Relaxed structures from a DFT study of an O vacancy holding one H in amorphous InGaZnO4 (cooled at 270 K/ps)

They can include metastable forms and reference structures, such as a clean host or a free molecule. Learned potentials proposed many of the starting structures, and made any amorphous part.

A periodic cell (24 Ga, 1 H, 24 In, 95 O and 24 Zn atoms, charge +1), relaxed in r2SCAN:
168
Lattice="13.0094 0 0 0 13.0094 0 0 0 13.0094" pbc="T T T"
Ga 3.772 0.69 0.041
O 6.815 10.13 0.038
O 7.346 2.568 0.101
O 8.866 7.863 0.243
Ga 8.2 11.348 0.363
O 3.385 2.427 0.549
Zn 4.149 8.854 0.586
O 3.15 5.647 0.679
O 12.793 10.029 0.717
In 5.244 5.706 0.776
O 11.538 12.572 0.873
O 11.839 2.87 0.987
O 8.339 0.003 1.176
O 7.351 5.446 1.188
Zn 10.673 7.308 1.17
O 5.47 7.685 1.424
In 7.353 8.732 1.54
O 4.165 12.751 1.557
In 10.904 10.678 1.714
O 1.146 12.427 1.915
Ga 10.903 4.049 2.035
O 10.116 5.683 2.033
O 0.851 6.957 1.96
In 12.616 0.9 2.086
In 7.249 3.438 2.141
Zn 0.357 8.84 2.112
O 8.662 10.405 2.065
O 3.622 9.448 2.238
O 5.089 4.166 2.286
O 1.217 2.162 2.519
In 3.224 3.042 2.495
O 9.421 2.986 2.533
Zn 2.588 6.139 2.478
O 11.231 8.64 2.473
In 2.744 11.299 2.463
Zn 7.809 0.274 3.007
O 6.568 1.766 3.058
Zn 8.595 6.013 3.109
In 5.027 0.422 3.361
Ga 4.774 8.433 3.385
O 12.145 4.413 3.478
O 6.541 8.906 3.479
O 1.216 9.962 3.5
O 2.102 4.486 3.624
Zn 0.123 6.267 3.623
O 11.392 11.573 3.562
O 4.099 6.691 3.661
Ga 0.538 3.262 3.786
Zn 7.483 10.551 3.784
O 11.851 1.656 3.946
O 6.495 12.132 3.901
Ga 10.033 2.078 4.023
O 7.38 4.806 3.953
Zn 5.455 5.203 3.954
O 3.593 1.83 4.232
O 8.964 7.664 4.179
Ga 10.748 8.246 4.243
O 3.551 12.063 4.201
O 9.197 0.505 4.331
O 11.675 6.712 4.77
Ga 2.091 8.99 4.846
Ga 10.108 12.011 4.809
Zn 2.261 0.431 4.9
O 1.446 7.28 4.918
H 0.688 12.807 4.948
O 3.954 9.145 5.006
In 12.855 10.952 5.005
Zn 10.855 5.032 5.185
O 8.864 10.714 5.165
O 1.033 2.509 5.444
O 9.81 3.284 5.385
Zn 3.089 6.203 5.415
O 11.758 9.268 5.353
O 4.605 4.574 5.562
Zn 8.055 4.159 5.71
Zn 12.454 1.022 5.784
In 3.099 3.221 5.774
Ga 8.207 7.29 5.856
In 4.178 11.15 5.989
O 6.438 6.932 6.226
O 1.463 10.164 6.158
O 11.323 12.391 6.194
O 9.167 5.778 6.299
Zn 12.73 7.738 6.316
O 2.018 4.904 6.625
O 6.106 10.353 6.588
O 3.015 12.831 6.593
Ga 7.955 10.412 6.724
O 11.707 4.574 6.921
O 6.899 3.459 7.065
O 3.982 6.796 7.142
In 5.138 8.505 7.13
O 8.351 8.642 7.149
Zn 10.442 2.962 7.238
In 0.478 3.618 7.265
In 5.672 5.188 7.301
O 12.256 1.937 7.526
O 11.281 7.676 7.599
O 3.631 10.003 7.688
O 2.68 2.328 7.77
Zn 10.233 12.608 7.812
O 1.108 7.849 7.856
Ga 1.669 9.615 7.998
O 8.702 11.448 8.036
In 10.53 5.862 8.093
Ga 2.563 0.487 8.188
O 9.622 1.431 8.185
In 2.345 6.266 8.324
O 12.917 10.342 8.468
In 7.781 2.343 8.589
O 9.394 4.076 8.722
O 4.288 4.632 8.924
Zn 11.801 8.819 8.943
In 7.775 7.889 9.001
O 1.29 4.446 9.129
O 6.893 5.825 9.094
O 1.062 0.168 9.235
Ga 2.95 3.443 9.213
O 6.815 0.597 9.289
Zn 11.401 1.635 9.318
O 5.719 8.287 9.28
O 3.789 12.851 9.363
Zn 3.895 10.85 9.477
Ga 12.896 11.787 9.557
O 11.212 12.676 9.626
O 9.343 6.753 9.668
O 2.259 9.84 9.828
In 7.749 11.72 9.821
O 11.857 5.773 9.904
Ga 8.359 4.915 10.004
O 3.156 6.773 10.231
Ga 5.315 0.181 10.253
In 5.171 6.131 10.326
O 5.678 11.289 10.348
O 7.242 3.359 10.374
O 8.06 9.564 10.374
Ga 0.014 4.532 10.514
O 12.049 2.96 10.59
O 2.685 2.611 10.785
O 11.117 8.567 10.784
Ga 2.582 8.398 10.927
Zn 1.57 1.018 10.987
Ga 10.742 6.618 11.093
In 6.091 9.293 11.231
O 12.653 11.17 11.299
O 9.201 5.325 11.677
Zn 9.46 9.155 11.668
O 8.303 12.508 11.679
O 5.184 1.226 11.769
Ga 6.113 2.916 11.766
O 6.478 6.978 11.823
O 4.111 9.015 11.795
In 10.838 12.418 11.8
O 5.018 4.448 11.929
Zn 12.607 9.184 11.943
O 10.118 1.422 11.993
O 12.969 0.875 12.101
O 0.911 4.782 12.081
O 1.203 8.117 12.052
O 2.509 12.726 12.152
Ga 11.759 2.27 12.283
In 2.841 4.042 12.348
Ga 8.454 1.139 12.742
Ga 8.024 6.277 12.688
O 11.672 6.731 12.692
O 9.925 10.703 12.727
Zn 0.631 6.499 12.989
In 0.656 11.952 12.984

A periodic cell (24 Ga, 1 H, 24 In, 95 O and 24 Zn atoms, charge +1), relaxed in HSE06:
168
Lattice="13.0094 0 0 0 13.0094 0 0 0 13.0094" pbc="T T T"
O 6.816 10.137 0.017
Ga 3.77 0.702 0.052
O 7.348 2.556 0.092
O 8.844 7.861 0.248
Ga 8.196 11.361 0.347
O 3.36 2.433 0.56
Zn 4.169 8.841 0.574
O 3.159 5.633 0.674
O 12.779 10.035 0.716
In 5.235 5.681 0.793
O 11.56 12.571 0.897
O 11.838 2.867 0.991
O 7.328 5.412 1.146
O 8.349 0.004 1.169
Zn 10.649 7.295 1.171
O 5.482 7.665 1.391
In 7.336 8.752 1.513
O 4.162 12.774 1.572
In 10.896 10.68 1.711
O 1.158 12.407 1.921
Ga 10.906 4.039 2.047
O 0.85 6.961 1.956
O 8.661 10.404 2.041
In 12.629 0.879 2.115
In 7.256 3.437 2.131
O 10.114 5.671 2.054
Zn 0.347 8.845 2.112
O 3.639 9.465 2.219
O 5.081 4.15 2.292
O 1.218 2.138 2.539
In 3.22 3.032 2.504
O 9.425 2.986 2.547
Zn 2.589 6.138 2.468
O 11.216 8.642 2.467
In 2.764 11.303 2.476
Zn 7.817 0.29 2.999
O 6.565 1.774 3.038
Zn 8.612 6.013 3.149
In 5.04 0.428 3.363
Ga 4.767 8.443 3.378
O 6.532 8.916 3.437
O 12.15 4.396 3.487
O 1.222 9.96 3.5
O 2.096 4.479 3.601
Zn 0.134 6.255 3.621
O 4.112 6.695 3.646
O 11.38 11.549 3.571
Ga 0.546 3.252 3.791
Zn 7.483 10.552 3.774
O 7.382 4.797 3.943
O 6.504 12.143 3.88
O 11.853 1.641 3.953
Ga 10.04 2.076 4.032
Zn 5.449 5.181 3.955
O 3.604 1.838 4.239
O 8.969 7.665 4.211
Ga 10.753 8.241 4.237
O 3.571 12.064 4.206
O 9.209 0.502 4.322
O 11.684 6.713 4.759
Ga 2.087 8.986 4.846
Ga 10.105 12.007 4.816
Zn 2.282 0.427 4.911
O 1.464 7.272 4.901
O 3.945 9.151 4.989
In 12.853 10.936 4.99
H 0.684 12.791 4.958
Zn 10.868 5.035 5.202
O 8.845 10.73 5.174
O 11.755 9.266 5.348
O 9.816 3.277 5.393
Zn 3.102 6.205 5.412
O 1.044 2.518 5.453
O 4.604 4.569 5.573
Zn 8.061 4.156 5.71
Zn 12.446 1.014 5.802
In 3.107 3.216 5.788
Ga 8.221 7.293 5.888
In 4.179 11.136 5.985
O 1.442 10.147 6.156
O 11.306 12.391 6.202
O 9.177 5.776 6.301
O 6.454 6.932 6.261
Zn 12.723 7.739 6.318
O 2.031 4.891 6.632
O 6.099 10.342 6.573
O 3.023 12.81 6.601
Ga 7.945 10.415 6.733
O 11.713 4.588 6.935
O 6.904 3.47 7.078
O 3.991 6.798 7.137
In 5.145 8.503 7.145
O 8.347 8.651 7.17
Zn 10.437 2.973 7.251
In 0.475 3.632 7.254
In 5.67 5.19 7.309
O 12.254 1.96 7.53
O 11.285 7.667 7.609
O 3.63 9.994 7.67
O 2.711 2.32 7.771
O 1.128 7.833 7.836
Zn 10.216 12.616 7.828
Ga 1.664 9.6 7.992
O 8.675 11.46 8.046
In 10.532 5.863 8.104
Ga 2.576 0.484 8.188
O 9.615 1.444 8.209
In 2.361 6.265 8.315
O 12.921 10.331 8.487
In 7.773 2.345 8.594
O 9.39 4.089 8.719
O 4.28 4.636 8.924
Zn 11.773 8.829 8.947
In 7.769 7.893 9.015
O 1.282 4.446 9.117
O 6.879 5.83 9.102
O 1.073 0.16 9.228
Ga 2.941 3.448 9.208
O 6.804 0.607 9.289
Zn 11.409 1.633 9.327
O 5.731 8.308 9.265
O 3.79 12.853 9.369
Zn 3.895 10.853 9.456
Ga 12.906 11.784 9.559
O 11.225 12.672 9.634
O 9.337 6.759 9.654
O 2.269 9.829 9.807
In 7.734 11.73 9.827
O 11.842 5.759 9.916
Ga 8.351 4.924 9.994
O 3.175 6.787 10.209
Ga 5.313 0.185 10.258
In 5.168 6.124 10.331
O 5.678 11.295 10.338
O 7.242 3.362 10.369
O 8.05 9.573 10.374
Ga 0.014 4.529 10.512
O 12.051 2.959 10.611
O 2.666 2.628 10.782
O 11.104 8.566 10.792
Ga 2.59 8.401 10.917
Zn 1.569 1.01 10.988
Ga 10.732 6.616 11.095
In 6.085 9.303 11.215
O 12.677 11.177 11.305
O 9.182 5.353 11.663
Zn 9.454 9.177 11.668
O 8.249 12.517 11.679
O 5.17 1.239 11.766
Ga 6.118 2.92 11.764
O 6.482 7 11.781
O 4.112 9.031 11.783
In 10.889 12.427 11.814
O 5.018 4.447 11.931
Zn 12.611 9.186 11.94
O 10.124 1.395 12.004
O 1.206 8.118 12.031
O 12.947 0.853 12.087
O 0.927 4.795 12.063
O 2.499 12.741 12.177
Ga 11.756 2.26 12.296
In 2.839 4.037 12.351
Ga 8.45 1.127 12.733
Ga 7.996 6.288 12.674
O 11.658 6.737 12.692
O 9.928 10.738 12.712
Zn 0.619 6.507 12.978
In 0.66 11.952 12.998

A periodic cell (24 Ga, 24 In, 96 O and 24 Zn atoms), relaxed in r2SCAN:
168
Lattice="13.0094 0 0 0 13.0094 0 0 0 13.0094" pbc="T T T"
Ga 3.782 0.711 0.038
Zn 0.624 6.509 0.002
In 0.698 11.999 -0.001
O 7.345 2.552 0.121
O 6.831 10.163 0.059
O 8.885 7.899 0.231
Ga 8.216 11.387 0.356
O 3.335 2.446 0.52
O 11.873 3.502 0.65
O 3.193 5.716 0.649
Zn 4.138 8.638 0.596
O 12.797 10.014 0.733
In 5.267 5.624 0.828
O 11.713 12.561 0.992
O 7.36 5.396 1.139
O 8.45 0.015 1.203
Zn 10.673 7.359 1.197
O 5.548 7.609 1.444
In 7.372 8.75 1.526
O 4.261 12.794 1.546
In 10.918 10.672 1.703
O 1.388 12.295 1.876
Ga 10.882 4.165 1.965
O 0.869 6.954 1.973
O 8.708 10.399 2.048
In 7.301 3.44 2.142
O 10.064 5.789 2.103
Zn 0.396 8.849 2.133
O 3.683 9.324 2.246
O 5.069 4.07 2.287
O 1.119 2.009 2.533
In 3.093 2.94 2.477
O 9.47 3.016 2.488
Zn 2.597 6.085 2.473
O 11.252 8.668 2.515
In 2.935 11.202 2.494
In 12.785 0.306 2.73
Zn 7.914 0.271 3.017
O 6.697 1.787 3.14
Zn 8.592 6.075 3.223
In 5.138 0.451 3.346
Ga 4.838 8.36 3.416
O 2.04 4.439 3.542
O 12.103 4.431 3.458
O 6.591 8.886 3.479
O 1.288 9.922 3.524
Zn 0.163 6.207 3.628
O 11.428 11.599 3.568
Ga 0.383 3.141 3.746
O 4.123 6.634 3.668
Zn 7.552 10.522 3.795
O 6.594 12.119 3.834
Zn 5.428 5.092 3.941
O 11.843 1.75 4.027
Ga 10.043 2.137 4.011
O 7.376 4.819 3.958
O 3.65 1.82 4.212
O 3.746 12.014 4.199
O 8.997 7.723 4.261
Ga 10.796 8.252 4.279
O 9.272 0.531 4.352
O 0.635 12.833 4.737
O 11.722 6.714 4.781
Zn 2.426 0.378 4.872
Ga 2.145 8.946 4.855
Ga 10.156 12.029 4.859
O 1.475 7.246 4.95
O 4.013 9.089 5.026
In 12.926 10.922 5.107
Zn 10.869 5.038 5.175
O 8.911 10.723 5.188
O 1.02 2.606 5.444
O 9.789 3.311 5.394
Zn 3.136 6.21 5.445
O 11.801 9.268 5.4
O 4.606 4.554 5.583
In 3.053 3.237 5.718
Zn 8.052 4.18 5.727
Zn 12.507 0.989 5.872
Ga 8.247 7.317 5.925
In 4.229 11.11 6.017
O 1.558 10.106 6.195
O 9.185 5.786 6.313
O 6.479 6.941 6.275
Zn 12.786 7.699 6.327
O 11.312 12.361 6.271
O 2.047 4.935 6.639
O 6.16 10.337 6.584
O 3.106 12.8 6.604
Ga 8.001 10.422 6.752
O 11.702 4.583 6.919
O 6.909 3.469 7.084
Zn 10.46 2.954 7.235
In 0.482 3.653 7.249
O 4.021 6.791 7.173
In 5.188 8.495 7.163
O 8.396 8.662 7.213
In 5.676 5.184 7.322
O 12.272 1.962 7.552
O 11.32 7.664 7.596
O 2.701 2.322 7.744
O 3.696 9.98 7.727
O 1.132 7.834 7.907
Zn 10.245 12.616 7.866
Ga 1.717 9.593 8.025
In 10.548 5.864 8.108
O 8.702 11.471 8.071
Ga 2.595 0.486 8.17
O 9.643 1.445 8.219
In 2.377 6.256 8.35
O 12.959 10.341 8.464
In 7.807 2.359 8.605
O 9.406 4.091 8.733
O 4.3 4.63 8.948
Zn 11.837 8.819 8.932
O 1.297 4.448 9.115
O 6.911 5.83 9.114
In 7.79 7.908 9.059
O 1.085 0.165 9.206
Ga 2.953 3.434 9.19
O 6.817 0.617 9.282
Zn 11.461 1.627 9.338
O 5.741 8.307 9.307
O 3.803 12.864 9.373
Zn 3.918 10.868 9.492
Ga 12.93 11.779 9.565
O 9.367 6.771 9.676
O 11.246 12.672 9.655
O 2.291 9.848 9.846
O 11.867 5.79 9.924
In 7.759 11.749 9.856
Ga 8.384 4.932 10.021
O 3.191 6.784 10.246
Ga 5.327 0.201 10.262
In 5.198 6.15 10.347
O 7.28 3.367 10.397
O 8.074 9.602 10.405
O 5.684 11.306 10.368
Ga 0.026 4.538 10.512
O 12.085 2.964 10.58
O 2.681 2.627 10.773
O 11.14 8.601 10.768
Ga 2.603 8.403 10.943
Zn 1.55 1.044 10.964
Ga 10.76 6.647 11.111
In 6.1 9.321 11.264
O 12.736 11.168 11.315
O 9.226 5.358 11.689
Zn 9.51 9.217 11.664
O 8.175 12.561 11.723
O 5.183 1.26 11.764
Ga 6.139 2.922 11.773
O 6.534 7.035 11.789
O 4.125 9.007 11.831
O 5.05 4.457 11.933
In 10.999 12.49 11.871
O 12.901 0.863 12.023
O 0.995 4.881 12.009
Zn 12.63 9.18 11.965
O 10.158 1.42 12.071
O 1.237 8.128 12.078
O 2.515 12.782 12.13
Ga 11.784 2.34 12.326
In 2.87 4.085 12.319
Ga 8.038 6.307 12.692
O 11.684 6.844 12.706
O 9.955 10.798 12.697
Ga 8.475 1.147 12.762

A periodic cell (24 Ga, 1 H, 24 In, 95 O and 24 Zn atoms, charge -1), relaxed in r2SCAN:
168
Lattice="13.0094 0 0 0 13.0094 0 0 0 13.0094" pbc="T T T"
Ga 3.803 0.767 0.043
Zn 0.56 6.574 0.001
O 6.827 10.227 0.047
O 7.293 2.556 0.108
O 8.861 7.926 0.224
Ga 8.209 11.431 0.36
O 3.303 2.516 0.5
O 11.845 3.632 0.618
O 3.3 6.018 0.582
Zn 3.881 8.098 0.584
O 12.783 10.033 0.735
In 5.356 5.58 0.837
O 11.689 12.581 0.971
O 7.419 5.323 1.086
O 8.354 0.051 1.223
Zn 10.626 7.384 1.208
O 5.615 7.561 1.465
In 7.34 8.806 1.505
O 4.293 12.822 1.519
In 10.902 10.697 1.701
O 1.394 12.278 1.874
Ga 10.865 4.191 1.991
O 0.856 6.962 1.953
O 10.053 5.818 2.144
Zn 0.376 8.859 2.135
O 3.682 9.22 2.121
O 8.693 10.449 2.061
In 7.336 3.418 2.158
O 5.037 4.061 2.269
In 2.986 11.123 2.332
O 1.04 2.037 2.465
In 3.038 2.921 2.48
O 9.504 2.989 2.512
Zn 2.601 6.111 2.459
O 11.236 8.701 2.502
In 12.77 0.324 2.672
Zn 7.858 0.277 3.079
O 6.639 1.79 3.146
Zn 8.621 6.124 3.313
Ga 4.858 8.356 3.343
In 5.061 0.451 3.384
O 1.976 4.473 3.445
O 12.08 4.429 3.489
O 6.592 8.958 3.458
O 1.366 9.9 3.461
O 11.463 11.672 3.544
Zn 0.188 6.204 3.636
O 4.145 6.623 3.645
Ga 0.35 3.119 3.755
Zn 7.573 10.571 3.833
O 7.383 4.829 3.94
Zn 5.425 5.066 3.926
O 6.527 12.142 3.982
O 11.91 1.681 4.098
Ga 10.105 2.132 4.065
O 3.672 11.926 4.091
O 3.524 1.75 4.162
O 9.299 0.527 4.308
O 9.031 7.799 4.298
Ga 10.841 8.34 4.296
O 11.747 6.778 4.772
Ga 2.213 8.952 4.824
Zn 2.198 0.058 4.868
O 1.528 7.25 4.901
Ga 10.229 12.077 4.898
O 4.082 9.105 4.98
In 0.113 11.095 4.963
Zn 10.885 5.088 5.179
O 8.964 10.771 5.213
O 11.93 9.403 5.297
O 1.019 2.594 5.437
O 9.832 3.355 5.391
Zn 3.131 6.147 5.396
O 4.574 4.509 5.548
Zn 8.094 4.186 5.729
In 3.103 3.085 5.766
In 4.42 11.192 5.915
Zn 12.758 0.895 6.037
Ga 8.269 7.372 5.954
O 1.561 10.071 6.164
O 9.191 5.823 6.292
O 6.495 6.986 6.266
Zn 12.81 7.824 6.292
O 11.351 12.465 6.304
O 3.418 12.955 6.457
O 2.094 4.9 6.612
O 6.245 10.344 6.595
Ga 8.083 10.458 6.796
O 11.708 4.656 6.916
H 1.038 0.15 7.024
O 6.867 3.537 7.038
O 4.029 6.798 7.127
In 5.176 8.526 7.109
In 0.477 3.729 7.201
Zn 10.454 2.957 7.329
In 5.649 5.228 7.281
O 8.43 8.688 7.26
O 12.251 2.07 7.591
O 11.321 7.737 7.55
O 3.723 10.045 7.617
O 9.361 1.45 7.838
O 2.675 2.321 7.753
O 1.149 7.839 7.864
Zn 10.224 12.768 7.896
Ga 2.405 0.436 7.958
Ga 1.733 9.598 7.98
In 10.553 5.926 8.092
O 8.748 11.484 8.15
In 2.391 6.262 8.311
In 7.699 2.358 8.537
O 12.988 10.356 8.492
O 9.413 4.138 8.705
O 4.295 4.646 8.928
Zn 11.797 8.871 8.917
O 1.298 4.487 9.098
O 6.901 5.861 9.101
In 7.741 7.95 9.091
Ga 2.944 3.445 9.173
O 6.681 0.635 9.252
O 5.681 8.331 9.308
O 3.614 12.874 9.278
O 0.962 0.293 9.4
Zn 12.224 1.502 9.424
Zn 3.919 10.892 9.371
O 9.359 6.826 9.646
Ga 12.912 11.775 9.599
O 11.253 12.753 9.655
O 2.337 9.837 9.784
O 11.877 5.852 9.93
In 7.668 11.805 9.857
Ga 8.376 4.944 9.983
Ga 5.145 0.236 10.167
O 3.167 6.782 10.229
In 5.188 6.194 10.323
O 7.262 3.376 10.356
O 7.978 9.643 10.434
O 5.59 11.355 10.362
Ga 0.059 4.616 10.518
O 12.18 3.018 10.62
O 11.091 8.66 10.748
O 2.688 2.717 10.795
Ga 2.599 8.419 10.921
Zn 1.632 1.109 11.065
Ga 10.728 6.696 11.087
In 5.998 9.364 11.309
O 12.681 11.189 11.338
O 9.222 5.392 11.648
O 5.124 1.289 11.699
Ga 6.122 2.924 11.729
Zn 9.453 9.267 11.65
O 8.232 12.61 11.699
O 6.531 7.043 11.776
O 5.049 4.477 11.93
O 4.077 8.928 11.921
In 10.944 12.549 11.853
O 1.032 4.975 12.023
O 1.202 8.162 12.033
Zn 12.578 9.196 11.973
O 12.902 0.918 12.062
O 10.157 1.484 12.157
O 2.533 12.8 12.175
Ga 11.786 2.403 12.349
In 2.904 4.199 12.309
Ga 8.038 6.326 12.673
O 11.639 6.927 12.692
O 9.936 10.828 12.702
Ga 8.458 1.181 12.779
In 0.673 12.022 13

A periodic cell (24 Ga, 1 H, 24 In, 95 O and 24 Zn atoms, charge -1), relaxed in HSE06:
168
Lattice="13.0094 0 0 0 13.0094 0 0 0 13.0094" pbc="T T T"
O 6.828 10.229 0.027
In 0.678 12.03 0.006
Ga 3.799 0.782 0.057
O 7.3 2.546 0.094
O 8.84 7.92 0.225
Ga 8.205 11.44 0.346
O 3.285 2.525 0.515
O 11.823 3.609 0.629
O 3.307 6.008 0.577
Zn 3.916 8.111 0.575
O 12.766 10.034 0.733
In 5.342 5.561 0.851
O 7.394 5.29 1.04
O 11.714 12.579 0.988
O 8.373 0.053 1.206
Zn 10.605 7.372 1.206
O 5.633 7.545 1.436
In 7.327 8.821 1.479
O 4.28 12.848 1.538
In 10.897 10.703 1.695
O 0.856 6.96 1.948
O 1.395 12.239 1.884
Ga 10.864 4.187 2.003
O 8.696 10.445 2.031
In 7.349 3.422 2.147
Zn 0.369 8.858 2.127
O 3.724 9.249 2.105
O 10.044 5.809 2.158
O 5.029 4.055 2.274
In 3.005 11.13 2.355
O 1.055 2.002 2.498
In 3.039 2.907 2.495
O 9.506 2.995 2.536
Zn 2.606 6.105 2.452
O 11.22 8.704 2.493
In 12.786 0.296 2.7
Zn 7.878 0.303 3.059
O 6.64 1.803 3.121
Ga 4.862 8.361 3.339
In 5.081 0.456 3.386
O 1.977 4.46 3.425
Zn 8.636 6.136 3.351
O 6.596 8.953 3.425
O 12.086 4.414 3.495
O 1.382 9.877 3.456
O 11.446 11.66 3.544
Zn 0.198 6.193 3.634
O 4.163 6.625 3.629
Ga 0.355 3.104 3.76
Zn 7.577 10.568 3.816
O 7.39 4.826 3.93
Zn 5.427 5.049 3.928
O 6.553 12.153 3.922
O 11.917 1.671 4.103
Ga 10.116 2.133 4.08
O 3.703 11.929 4.102
O 3.548 1.757 4.178
O 9.31 0.532 4.304
O 9.041 7.805 4.328
Ga 10.85 8.342 4.286
O 11.757 6.784 4.762
Ga 2.212 8.931 4.824
Zn 2.221 0.058 4.881
O 1.551 7.228 4.883
In 0.134 11.08 4.934
Ga 10.224 12.075 4.902
O 4.075 9.099 4.968
Zn 10.904 5.09 5.199
O 8.944 10.786 5.222
O 11.938 9.408 5.282
O 1.028 2.608 5.445
O 9.845 3.348 5.411
Zn 3.15 6.144 5.396
O 4.576 4.506 5.557
Zn 8.105 4.189 5.729
In 3.105 3.091 5.774
In 4.389 11.158 5.925
Ga 8.281 7.377 5.981
Zn 12.711 0.902 6.056
O 1.56 10.052 6.16
O 9.202 5.827 6.289
O 6.51 6.982 6.294
Zn 12.791 7.829 6.296
O 11.311 12.484 6.321
O 3.412 12.915 6.478
O 2.107 4.891 6.623
O 6.226 10.335 6.575
Ga 8.06 10.464 6.797
O 11.729 4.688 6.929
H 1.042 0.173 7.007
O 6.873 3.548 7.047
O 4.041 6.797 7.127
In 5.19 8.517 7.125
In 0.476 3.743 7.193
In 5.65 5.228 7.287
O 8.411 8.7 7.277
Zn 10.438 2.972 7.359
O 12.245 2.102 7.601
O 11.311 7.745 7.561
O 3.722 10.016 7.615
O 2.716 2.319 7.754
O 1.158 7.823 7.845
O 9.345 1.469 7.897
Zn 10.189 12.775 7.916
Ga 2.411 0.446 7.962
Ga 1.724 9.58 7.976
In 10.562 5.936 8.104
O 8.7 11.5 8.153
In 2.401 6.262 8.3
In 7.656 2.343 8.535
O 12.992 10.351 8.507
O 9.428 4.172 8.704
O 4.301 4.648 8.929
Zn 11.772 8.886 8.926
O 1.3 4.49 9.089
O 6.898 5.863 9.108
In 7.743 7.951 9.107
O 6.647 0.633 9.249
Ga 2.945 3.455 9.169
O 5.697 8.337 9.296
O 3.601 12.87 9.29
O 0.959 0.297 9.391
Zn 12.22 1.501 9.425
Zn 3.905 10.89 9.361
O 9.364 6.843 9.644
Ga 12.917 11.779 9.6
O 11.259 12.745 9.663
O 2.335 9.818 9.772
O 11.874 5.846 9.941
In 7.641 11.809 9.862
Ga 8.37 4.941 9.974
Ga 5.128 0.232 10.181
O 3.182 6.791 10.204
O 7.258 3.369 10.344
In 5.188 6.193 10.32
O 7.97 9.651 10.432
O 5.578 11.351 10.357
Ga 0.065 4.615 10.515
O 12.191 3.018 10.63
O 2.679 2.731 10.79
O 11.087 8.663 10.762
Ga 2.602 8.412 10.914
Zn 1.631 1.107 11.062
Ga 10.722 6.692 11.089
In 5.997 9.366 11.296
O 12.708 11.204 11.344
O 9.199 5.408 11.632
Zn 9.449 9.286 11.648
O 5.11 1.297 11.702
Ga 6.125 2.927 11.728
O 6.531 7.06 11.74
O 8.172 12.614 11.694
O 5.045 4.473 11.931
O 4.083 8.925 11.903
In 10.985 12.553 11.864
O 1.045 4.974 12.013
O 1.202 8.156 12.015
Zn 12.59 9.207 11.968
O 12.893 0.914 12.062
O 10.159 1.459 12.147
O 2.524 12.819 12.198
Ga 11.776 2.4 12.347
In 2.904 4.192 12.314
Ga 8.011 6.331 12.659
O 11.625 6.912 12.694
O 9.938 10.861 12.685
Ga 8.455 1.17 12.759
Zn 0.551 6.574 13
